Relaxed structures: Fm-3m ZrN(100) on P63/mmc NiSb(10-10)

8 cells of ZrN(100) on 4 of NiSb(10-10), with [01-1] along [1-21-3]; the film is strained by −0.7% and −4.2% in the plane and +0.9% along its normal. The learned potential PET-MAD placed the film on the substrate, for up to three pairs of terminations. DFT then relaxed up to 6 Å on each side of the interface, with the rest of the substrate held and the rest of the film rigid, and the same atoms of each slab alone.

The interface (48 N, 32 Ni, 32 Sb and 48 Zr atoms), relaxed in r2SCAN+rVV10:
160
Lattice="3.9148 5.1015 0 -11.7445 5.1015 0 0 0 40.32" pbc="T T F"
Sb 0.001 1.274 6.83
Sb -7.829 6.376 6.83
Sb -3.914 6.376 6.83
Sb 0.001 6.376 6.83
Ni -1.957 2.518 7.989
Ni -9.788 5.131 7.99
Ni -5.874 5.131 7.99
Ni -1.959 5.131 7.99
Ni 1.956 5.131 7.99
Ni -9.787 7.62 7.989
Ni -5.872 7.62 7.989
Ni -1.957 7.62 7.989
Sb -7.83 3.825 8.914
Sb -3.916 3.825 8.914
Sb -0.001 3.825 8.914
Sb -7.83 8.927 8.914
Sb -1.958 1.275 10.19
Sb -9.787 6.377 10.19
Sb -5.872 6.377 10.19
Sb -1.958 6.377 10.19
Ni -3.914 2.559 11.264
Ni 0.001 2.559 11.264
Ni -7.83 5.094 11.263
Ni -3.915 5.094 11.263
Ni -0.001 5.094 11.263
Ni -7.829 7.66 11.264
Ni -3.914 7.66 11.264
Ni -7.83 10.195 11.263
Sb -5.872 3.826 12.384
Sb -1.957 3.826 12.384
Sb 1.957 3.826 12.384
Sb -5.872 8.928 12.384
Sb 0 1.275 13.514
Sb -7.83 6.377 13.514
Sb -3.915 6.377 13.514
Sb 0 6.377 13.514
Ni -1.951 2.548 14.644
Ni -5.872 2.553 14.636
Ni -9.795 5.104 14.643
Ni -5.878 5.104 14.643
Ni -1.957 5.099 14.635
Ni 1.954 5.099 14.636
Ni -9.779 7.65 14.643
Ni -5.869 7.655 14.636
Sb -7.834 3.842 15.732
Sb -3.914 3.825 15.722
Sb 0.005 3.811 15.732
Sb -7.83 8.928 15.733
Sb -1.955 6.376 16.947
Sb -1.927 1.268 16.955
Sb -9.788 6.377 16.959
Sb -5.9 6.384 16.954
Ni -3.889 2.543 17.944
Ni -3.938 5.109 17.94
Ni 0.005 5.107 17.924
Ni -3.915 7.645 17.922
Ni 0.012 2.561 17.991
Ni -7.842 5.093 17.991
Ni -7.845 7.67 17.956
Ni -7.813 10.183 17.96
Sb -5.85 3.805 18.97
Sb 1.929 3.843 19.045
Sb -1.981 3.85 18.973
Sb -5.839 8.907 19.04
Zr -3.651 1.623 21.713
Zr 0.757 2.27 21.715
Zr -8.543 5.421 21.711
Zr -4.136 6.069 21.712
Zr -6.093 3.521 21.835
Zr -1.694 4.171 21.833
Zr 2.712 4.809 21.77
Zr -6.584 7.983 21.775
N -1.447 1.912 21.853
N -3.895 3.846 21.912
N 0.487 4.502 21.908
N -10.758 5.157 21.876
N -6.339 5.778 21.853
N -1.936 6.396 21.853
N -8.772 7.636 21.878
N -4.36 8.293 21.909
N -3.65 1.614 23.999
N 0.753 2.252 24.012
N 2.715 4.801 24.049
N -8.54 5.438 24.01
N -4.137 6.077 23.998
Zr -1.446 1.928 24.133
N -6.096 3.527 24.094
Zr -3.893 3.845 24.148
N -1.691 4.163 24.092
Zr 0.514 4.486 24.141
Zr -10.742 5.128 24.128
Zr -6.341 5.763 24.134
Zr -1.936 6.396 24.142
Zr -8.789 7.665 24.129
N -6.586 7.991 24.053
Zr -4.385 8.307 24.141
Zr -3.649 1.613 26.435
N -1.447 1.932 26.435
Zr 0.756 2.251 26.435
Zr -6.095 3.526 26.435
N -3.893 3.845 26.435
Zr -1.691 4.164 26.435
N 0.511 4.483 26.435
Zr 2.713 4.802 26.435
N -10.744 5.121 26.435
Zr -8.542 5.439 26.435
N -6.34 5.758 26.435
Zr -4.138 6.077 26.435
N -1.936 6.396 26.435
N -8.787 7.671 26.435
Zr -6.585 7.99 26.435
N -4.383 8.309 26.435
N -3.649 1.613 28.746
Zr -1.447 1.932 28.746
N 0.756 2.251 28.746
N -6.095 3.526 28.746
Zr -3.893 3.845 28.746
N -1.691 4.164 28.746
Zr 0.511 4.483 28.746
N 2.713 4.802 28.746
Zr -10.744 5.121 28.746
N -8.542 5.439 28.746
Zr -6.34 5.758 28.746
N -4.138 6.077 28.746
Zr -1.936 6.396 28.746
Zr -8.787 7.671 28.746
N -6.585 7.99 28.746
Zr -4.383 8.309 28.746
Zr -3.65 1.612 31.038
Zr 0.754 2.249 31.038
Zr -6.097 3.525 31.038
Zr -1.693 4.162 31.038
Zr 2.711 4.8 31.038
Zr -8.544 5.438 31.038
Zr -4.14 6.075 31.038
Zr -6.587 7.989 31.038
N -1.447 1.93 31.072
N -3.893 3.843 31.072
N 0.511 4.481 31.072
N -10.744 5.119 31.072
N -6.34 5.756 31.072
N -1.936 6.394 31.072
N -8.787 7.669 31.072
N -4.383 8.307 31.072
Zr -1.447 1.931 33.245
Zr -3.894 3.844 33.245
Zr 0.51 4.482 33.245
Zr -10.745 5.12 33.245
Zr -6.341 5.757 33.245
Zr -1.937 6.395 33.245
Zr -8.788 7.67 33.245
Zr -4.384 8.308 33.245
N -3.649 1.612 33.467
N 0.756 2.25 33.467
N -6.095 3.525 33.467
N -1.691 4.163 33.467
N 2.713 4.801 33.467
N -8.542 5.439 33.467
N -4.138 6.076 33.467
N -6.585 7.989 33.467

The strained slab of Fm-3m ZrN(100) alone (48 N and 48 Zr atoms), relaxed in r2SCAN+rVV10:
96
Lattice="3.9148 5.1015 0 -11.7445 5.1015 0 0 0 25.6" pbc="T T F"
N -1.443 1.934 6.945
N -3.889 3.847 6.945
N 0.515 4.485 6.944
N -10.74 5.122 6.945
N -6.336 5.76 6.945
N -1.932 6.398 6.945
N -8.783 7.673 6.945
N -4.379 8.311 6.945
Zr -3.645 1.615 7.136
Zr 0.76 2.253 7.136
Zr -6.091 3.528 7.136
Zr -1.687 4.166 7.136
Zr 2.717 4.804 7.136
Zr -8.538 5.441 7.136
Zr -4.134 6.079 7.136
Zr -6.581 7.992 7.136
N -3.645 1.615 9.331
Zr -1.443 1.934 9.341
N 0.76 2.253 9.331
N -6.091 3.528 9.331
Zr -3.889 3.847 9.342
N -1.687 4.166 9.331
Zr 0.515 4.485 9.341
N 2.717 4.804 9.331
Zr -10.74 5.122 9.342
N -8.538 5.441 9.33
Zr -6.336 5.76 9.341
N -4.134 6.079 9.331
Zr -1.932 6.398 9.341
Zr -8.783 7.673 9.342
N -6.581 7.992 9.331
Zr -4.379 8.311 9.342
Zr -3.645 1.615 11.645
N -1.443 1.934 11.645
Zr 0.76 2.253 11.645
Zr -6.091 3.528 11.645
N -3.889 3.847 11.645
Zr -1.687 4.166 11.645
N 0.515 4.485 11.645
Zr 2.717 4.803 11.645
N -10.74 5.122 11.645
Zr -8.538 5.441 11.645
N -6.336 5.76 11.645
Zr -4.134 6.079 11.645
N -1.932 6.398 11.645
N -8.783 7.673 11.645
Zr -6.581 7.992 11.645
N -4.379 8.311 11.645
N -3.645 1.615 13.956
Zr -1.443 1.934 13.956
N 0.76 2.253 13.956
N -6.091 3.528 13.956
Zr -3.889 3.847 13.956
N -1.687 4.166 13.956
Zr 0.515 4.485 13.956
N 2.717 4.803 13.956
Zr -10.74 5.122 13.956
N -8.538 5.441 13.956
Zr -6.336 5.76 13.956
N -4.134 6.079 13.956
Zr -1.932 6.398 13.956
Zr -8.783 7.673 13.956
N -6.581 7.992 13.956
Zr -4.379 8.311 13.956
Zr -3.647 1.613 16.249
Zr 0.758 2.251 16.249
Zr -6.093 3.526 16.249
Zr -1.689 4.164 16.249
Zr 2.715 4.802 16.249
Zr -8.54 5.439 16.249
Zr -4.136 6.077 16.249
Zr -6.583 7.99 16.249
N -1.443 1.932 16.282
N -3.89 3.845 16.282
N 0.515 4.483 16.282
N -10.741 5.12 16.282
N -6.336 5.758 16.282
N -1.932 6.396 16.282
N -8.783 7.671 16.282
N -4.379 8.309 16.282
Zr -1.444 1.933 18.455
Zr -3.89 3.846 18.455
Zr 0.514 4.484 18.455
Zr -10.741 5.121 18.455
Zr -6.337 5.759 18.455
Zr -1.933 6.397 18.455
Zr -8.784 7.672 18.455
Zr -4.38 8.31 18.455
N -3.645 1.614 18.677
N 0.76 2.252 18.677
N -6.092 3.527 18.677
N -1.687 4.165 18.677
N 2.717 4.803 18.677
N -8.538 5.44 18.677
N -4.134 6.078 18.677
N -6.581 7.991 18.677
